Relaxed structures from a DFT study of the reaction SiCl4(g) → SiCl3* + Cl* (dissociative adsorption; SiCl3 goes to the Ge atom and Cl to the Si atom) at the two atoms of one dimer (bare Si and bare Ge) on otherwise H-covered Si(001)-2×1

They can include metastable forms and reference structures, such as a clean host or a free molecule. Learned potentials proposed many of the starting structures, and made any amorphous part.

A slab (Cl4GeH46Si112), relaxed in r2SCAN+rVV10 with the first 64 atoms held:
163
Lattice="15.3748 0 0 0 15.3748 0 0 0 27.5" pbc="T T F"
H 1.922 0.789 6
H 5.766 0.789 6
H 9.609 0.789 6
H 13.453 0.789 6
H 1.922 3.055 6
H 5.766 3.055 6
H 9.609 3.055 6
H 13.453 3.055 6
H 1.922 4.633 6
H 5.766 4.633 6
H 9.609 4.633 6
H 13.453 4.633 6
H 1.922 6.899 6
H 5.766 6.899 6
H 9.609 6.899 6
H 13.453 6.899 6
H 1.922 8.476 6
H 5.766 8.476 6
H 9.609 8.476 6
H 13.453 8.476 6
H 1.922 10.742 6
H 5.766 10.742 6
H 9.609 10.742 6
H 13.453 10.742 6
H 1.922 12.32 6
H 5.766 12.32 6
H 9.609 12.32 6
H 13.453 12.32 6
H 1.922 14.586 6
H 5.766 14.586 6
H 9.609 14.586 6
H 13.453 14.586 6
Si 1.922 1.922 6.968
Si 5.766 1.922 6.968
Si 9.609 1.922 6.968
Si 13.453 1.922 6.968
Si 1.922 5.766 6.968
Si 5.766 5.766 6.968
Si 9.609 5.766 6.968
Si 13.453 5.766 6.968
Si 1.922 9.609 6.968
Si 5.766 9.609 6.968
Si 9.609 9.609 6.968
Si 13.453 9.609 6.968
Si 1.922 13.453 6.968
Si 5.766 13.453 6.968
Si 9.609 13.453 6.968
Si 13.453 13.453 6.968
Si 0 1.922 8.327
Si 3.844 1.922 8.327
Si 7.687 1.922 8.327
Si 11.531 1.922 8.327
Si 0 5.766 8.327
Si 3.844 5.766 8.327
Si 7.687 5.766 8.327
Si 11.531 5.766 8.327
Si 0 9.609 8.327
Si 3.844 9.609 8.327
Si 7.687 9.609 8.327
Si 11.531 9.609 8.327
Si 0 13.453 8.327
Si 3.844 13.453 8.327
Si 7.687 13.453 8.327
Si 11.531 13.453 8.327
Si 3.878 0 9.685
Si 7.656 0 9.684
Si 11.566 0.001 9.681
Si 15.343 0.001 9.681
Si 3.873 3.843 9.682
Si 7.652 3.842 9.68
Si 11.568 3.843 9.681
Si 15.339 3.845 9.685
Si 3.875 7.689 9.684
Si 7.661 7.689 9.687
Si 11.57 7.689 9.685
Si 15.341 7.688 9.686
Si 3.872 11.531 9.685
Si 7.649 11.531 9.683
Si 11.56 11.528 9.688
Si 15.337 11.529 9.687
Si 9.608 3.833 10.944
Si 1.922 0.002 10.956
Si 9.612 -0.001 10.954
Si 1.92 3.845 10.958
Si 1.923 7.69 10.961
Si 9.616 7.689 10.964
Si 1.919 11.529 10.96
Si 9.599 11.528 10.959
Si 5.768 0.001 11.127
Si 13.456 0.002 11.12
Si 5.763 3.84 11.121
Si 13.452 3.85 11.132
Si 5.768 7.692 11.123
Si 13.456 7.687 11.133
Si 5.762 11.533 11.126
Si 13.448 11.523 11.134
Si 1.923 1.923 12.273
Si 9.615 1.92 12.27
Si 1.922 5.766 12.274
Si 9.657 5.754 12.261
Si 1.923 9.61 12.282
Si 9.637 9.607 12.295
Si 1.92 13.456 12.27
Si 9.615 13.454 12.267
Si 5.768 1.924 12.53
Si 13.456 1.922 12.522
Si 5.758 5.768 12.514
Si 13.441 5.769 12.54
Si 5.755 9.61 12.53
Si 13.435 9.603 12.544
Si 5.767 13.453 12.529
Si 13.453 13.456 12.519
Si 7.799 5.733 13.73
Si 0.11 1.924 13.766
Si 3.736 1.923 13.768
Si 7.804 1.928 13.766
Si 11.428 1.922 13.762
Si 0.107 5.767 13.765
Si 3.735 5.766 13.769
Si 11.422 5.819 13.802
Si 11.418 9.549 13.817
Si 0.102 9.605 13.767
Si 3.733 9.611 13.787
Si 7.775 9.646 13.79
Si 0.106 13.457 13.761
Si 3.732 13.458 13.762
Si 7.805 13.459 13.759
Si 11.428 13.453 13.761
Si 8.752 7.684 14.579
Si 0.716 0.001 14.985
Si 3.125 0.002 14.986
Si 8.414 0.004 14.985
Si 10.822 0 14.98
Si 0.718 3.847 14.986
Si 3.127 3.844 14.988
Si 8.447 3.845 14.983
Si 10.853 3.857 14.972
Si 0.718 7.686 14.988
Si 3.124 7.681 14.995
Si 0.703 11.533 14.98
Si 3.108 11.545 14.984
Si 10.854 11.52 14.977
Si 8.451 11.558 14.992
Ge 11.026 7.676 15.37
H 0.182 -0.001 16.379
H 7.876 -0.001 16.378
H 11.356 0 16.375
H 0.185 3.844 16.381
H 3.666 3.847 16.381
H 11.365 3.835 16.375
H 7.888 3.875 16.367
H 0.186 7.683 16.383
H 3.648 7.663 16.392
H 0.174 11.539 16.376
H 11.362 11.548 16.382
H 3.619 11.579 16.385
H 7.91 11.582 16.38
H 3.662 15.372 16.379
Cl 6.967 6.857 17.223
Cl 5.668 9.87 17.493
Si 6.946 8.557 18.341
Cl 8.807 9.333 18.395
Cl 6.328 8.102 20.207

A slab (Cl4GeH46Si112), relaxed in r2SCAN+rVV10 with the first 64 atoms held:
163
Lattice="15.3748 0 0 0 15.3748 0 0 0 27.5" pbc="T T F"
H 1.922 0.789 6
H 5.766 0.789 6
H 9.609 0.789 6
H 13.453 0.789 6
H 1.922 3.055 6
H 5.766 3.055 6
H 9.609 3.055 6
H 13.453 3.055 6
H 1.922 4.633 6
H 5.766 4.633 6
H 9.609 4.633 6
H 13.453 4.633 6
H 1.922 6.899 6
H 5.766 6.899 6
H 9.609 6.899 6
H 13.453 6.899 6
H 1.922 8.476 6
H 5.766 8.476 6
H 9.609 8.476 6
H 13.453 8.476 6
H 1.922 10.742 6
H 5.766 10.742 6
H 9.609 10.742 6
H 13.453 10.742 6
H 1.922 12.32 6
H 5.766 12.32 6
H 9.609 12.32 6
H 13.453 12.32 6
H 1.922 14.586 6
H 5.766 14.586 6
H 9.609 14.586 6
H 13.453 14.586 6
Si 1.922 1.922 6.968
Si 5.766 1.922 6.968
Si 9.609 1.922 6.968
Si 13.453 1.922 6.968
Si 1.922 5.766 6.968
Si 5.766 5.766 6.968
Si 9.609 5.766 6.968
Si 13.453 5.766 6.968
Si 1.922 9.609 6.968
Si 5.766 9.609 6.968
Si 9.609 9.609 6.968
Si 13.453 9.609 6.968
Si 1.922 13.453 6.968
Si 5.766 13.453 6.968
Si 9.609 13.453 6.968
Si 13.453 13.453 6.968
Si 0 1.922 8.327
Si 3.844 1.922 8.327
Si 7.687 1.922 8.327
Si 11.531 1.922 8.327
Si 0 5.766 8.327
Si 3.844 5.766 8.327
Si 7.687 5.766 8.327
Si 11.531 5.766 8.327
Si 0 9.609 8.327
Si 3.844 9.609 8.327
Si 7.687 9.609 8.327
Si 11.531 9.609 8.327
Si 0 13.453 8.327
Si 3.844 13.453 8.327
Si 7.687 13.453 8.327
Si 11.531 13.453 8.327
Si 3.878 0.001 9.684
Si 7.656 0 9.684
Si 11.567 0.001 9.681
Si 15.344 0.001 9.681
Si 3.874 3.843 9.683
Si 7.651 3.843 9.68
Si 11.567 3.843 9.681
Si 15.339 3.844 9.685
Si 3.875 7.689 9.685
Si 7.66 7.688 9.687
Si 11.57 7.689 9.685
Si 15.342 7.688 9.686
Si 3.873 11.531 9.685
Si 7.649 11.531 9.683
Si 11.56 11.528 9.687
Si 15.337 11.529 9.686
Si 9.608 3.834 10.945
Si 1.923 0.002 10.956
Si 9.612 -0.001 10.954
Si 1.92 3.845 10.958
Si 1.922 7.689 10.961
Si 9.617 7.688 10.962
Si 1.919 11.53 10.96
Si 9.598 11.528 10.959
Si 5.768 0.001 11.127
Si 13.457 0.002 11.12
Si 5.763 3.842 11.123
Si 13.452 3.849 11.13
Si 5.768 7.691 11.124
Si 13.456 7.687 11.132
Si 5.762 11.533 11.127
Si 13.448 11.525 11.132
Si 1.924 1.923 12.274
Si 9.616 1.92 12.27
Si 1.922 5.766 12.275
Si 9.655 5.755 12.263
Si 1.922 9.61 12.282
Si 9.64 9.605 12.293
Si 1.92 13.456 12.27
Si 9.616 13.453 12.267
Si 5.768 1.924 12.53
Si 13.457 1.922 12.522
Si 5.757 5.769 12.518
Si 13.441 5.767 12.537
Si 5.755 9.609 12.532
Si 13.437 9.605 12.54
Si 5.767 13.454 12.529
Si 13.454 13.456 12.519
Si 7.8 5.734 13.736
Si 0.111 1.924 13.766
Si 3.736 1.924 13.768
Si 7.804 1.927 13.765
Si 11.429 1.922 13.762
Si 0.106 5.766 13.764
Si 3.734 5.767 13.773
Si 11.424 5.817 13.8
Si 0.101 9.607 13.766
Si 3.73 9.611 13.787
Si 7.779 9.646 13.789
Si 11.422 9.552 13.815
Si 0.106 13.457 13.761
Si 3.732 13.458 13.763
Si 7.805 13.459 13.759
Si 11.429 13.453 13.76
Si 8.762 7.684 14.582
Si 0.716 0.001 14.984
Si 3.125 0.002 14.986
Si 8.414 0.003 14.984
Si 10.822 0 14.98
Si 0.717 3.847 14.986
Si 3.126 3.844 14.989
Si 8.448 3.842 14.982
Si 10.853 3.856 14.973
Si 0.708 7.687 14.988
Si 3.117 7.684 14.997
Si 0.704 11.533 14.98
Si 3.109 11.544 14.985
Si 10.856 11.522 14.977
Si 8.452 11.558 14.992
Ge 11.043 7.676 15.368
H 0.181 -0.001 16.378
H 7.877 -0.002 16.378
H 11.357 -0.001 16.374
H 0.183 3.844 16.381
H 3.665 3.847 16.382
H 11.364 3.836 16.377
H 7.89 3.866 16.367
H 0.176 7.684 16.383
H 3.642 7.667 16.394
H 0.174 11.538 16.376
H 11.364 11.549 16.382
H 3.621 11.573 16.386
H 7.911 11.579 16.379
H 3.661 15.373 16.38
Cl 6.954 6.828 17.244
Cl 5.684 9.857 17.52
Si 6.96 8.533 18.356
Cl 8.83 9.291 18.378
Cl 6.364 8.094 20.233

A slab (Cl4GeH46Si112), relaxed in r2SCAN+rVV10 with the first 64 atoms held:
163
Lattice="15.3748 0 0 0 15.3748 0 0 0 27.5" pbc="T T F"
H 1.922 0.789 6
H 5.766 0.789 6
H 9.609 0.789 6
H 13.453 0.789 6
H 1.922 3.055 6
H 5.766 3.055 6
H 9.609 3.055 6
H 13.453 3.055 6
H 1.922 4.633 6
H 5.766 4.633 6
H 9.609 4.633 6
H 13.453 4.633 6
H 1.922 6.899 6
H 5.766 6.899 6
H 9.609 6.899 6
H 13.453 6.899 6
H 1.922 8.476 6
H 5.766 8.476 6
H 9.609 8.476 6
H 13.453 8.476 6
H 1.922 10.742 6
H 5.766 10.742 6
H 9.609 10.742 6
H 13.453 10.742 6
H 1.922 12.32 6
H 5.766 12.32 6
H 9.609 12.32 6
H 13.453 12.32 6
H 1.922 14.586 6
H 5.766 14.586 6
H 9.609 14.586 6
H 13.453 14.586 6
Si 1.922 1.922 6.968
Si 5.766 1.922 6.968
Si 9.609 1.922 6.968
Si 13.453 1.922 6.968
Si 1.922 5.766 6.968
Si 5.766 5.766 6.968
Si 9.609 5.766 6.968
Si 13.453 5.766 6.968
Si 1.922 9.609 6.968
Si 5.766 9.609 6.968
Si 9.609 9.609 6.968
Si 13.453 9.609 6.968
Si 1.922 13.453 6.968
Si 5.766 13.453 6.968
Si 9.609 13.453 6.968
Si 13.453 13.453 6.968
Si 0 1.922 8.327
Si 3.844 1.922 8.327
Si 7.687 1.922 8.327
Si 11.531 1.922 8.327
Si 0 5.766 8.327
Si 3.844 5.766 8.327
Si 7.687 5.766 8.327
Si 11.531 5.766 8.327
Si 0 9.609 8.327
Si 3.844 9.609 8.327
Si 7.687 9.609 8.327
Si 11.531 9.609 8.327
Si 0 13.453 8.327
Si 3.844 13.453 8.327
Si 7.687 13.453 8.327
Si 11.531 13.453 8.327
Si 3.878 0 9.686
Si 7.656 0 9.685
Si 11.566 0 9.684
Si 15.343 0 9.683
Si 3.873 3.843 9.683
Si 7.65 3.842 9.68
Si 11.565 3.844 9.684
Si 15.338 3.845 9.686
Si 3.874 7.687 9.683
Si 7.661 7.688 9.685
Si 11.572 7.687 9.684
Si 15.34 7.688 9.686
Si 3.873 11.531 9.684
Si 7.65 11.532 9.681
Si 11.564 11.53 9.685
Si 15.338 11.53 9.686
Si 9.605 3.836 10.948
Si 1.923 0 10.958
Si 9.611 0 10.959
Si 1.919 3.844 10.959
Si 1.921 7.688 10.959
Si 9.618 7.688 10.96
Si 1.919 11.53 10.959
Si 9.603 11.537 10.951
Si 5.769 0 11.128
Si 13.456 0 11.125
Si 5.763 3.84 11.122
Si 13.45 3.85 11.133
Si 5.768 7.688 11.118
Si 13.456 7.687 11.134
Si 5.763 11.535 11.123
Si 13.45 11.525 11.133
Si 1.923 1.922 12.275
Si 9.614 1.922 12.274
Si 1.92 5.766 12.275
Si 9.65 5.759 12.268
Si 1.921 9.609 12.276
Si 9.648 9.615 12.273
Si 1.922 13.453 12.274
Si 9.614 13.453 12.273
Si 5.768 1.923 12.531
Si 13.455 1.922 12.526
Si 5.758 5.767 12.516
Si 13.439 5.769 12.543
Si 5.758 9.608 12.518
Si 13.439 9.606 12.543
Si 5.768 13.452 12.531
Si 13.455 13.453 12.525
Si 7.793 5.732 13.746
Si 0.11 1.923 13.768
Si 3.736 1.922 13.768
Si 7.802 1.926 13.769
Si 11.427 1.925 13.768
Si 0.106 5.767 13.768
Si 3.734 5.764 13.769
Si 11.418 5.82 13.804
Si 0.106 9.608 13.768
Si 3.735 9.61 13.772
Si 7.79 9.641 13.754
Si 11.418 9.556 13.807
Si 0.11 13.452 13.767
Si 3.735 13.453 13.768
Si 7.803 13.45 13.768
Si 11.427 13.452 13.766
Si 8.751 7.686 14.58
Si 0.718 0 14.987
Si 3.127 0 14.988
Si 8.412 0 14.988
Si 10.82 0.001 14.984
Si 0.718 3.846 14.987
Si 3.127 3.842 14.988
Si 8.44 3.841 14.992
Si 10.846 3.859 14.979
Si 0.717 7.687 14.988
Si 3.125 7.687 14.988
Si 0.717 11.529 14.987
Si 3.125 11.533 14.989
Si 8.44 11.537 14.992
Si 10.847 11.518 14.979
Ge 11.039 7.687 15.36
H 0.185 -0.001 16.381
H 3.663 0 16.381
H 7.876 0 16.382
H 11.353 0 16.379
H 0.186 3.844 16.382
H 3.667 3.846 16.381
H 11.358 3.841 16.383
H 7.879 3.865 16.375
H 0.188 7.687 16.384
H 3.658 7.689 16.383
H 0.185 11.531 16.382
H 3.66 11.533 16.383
H 7.877 11.516 16.375
H 11.363 11.541 16.381
Cl 6.84 7.56 17.099
Cl 9.252 9.368 18.442
Cl 9.372 6.055 18.598
Si 8.175 7.676 18.641
Cl 7.138 7.721 20.373
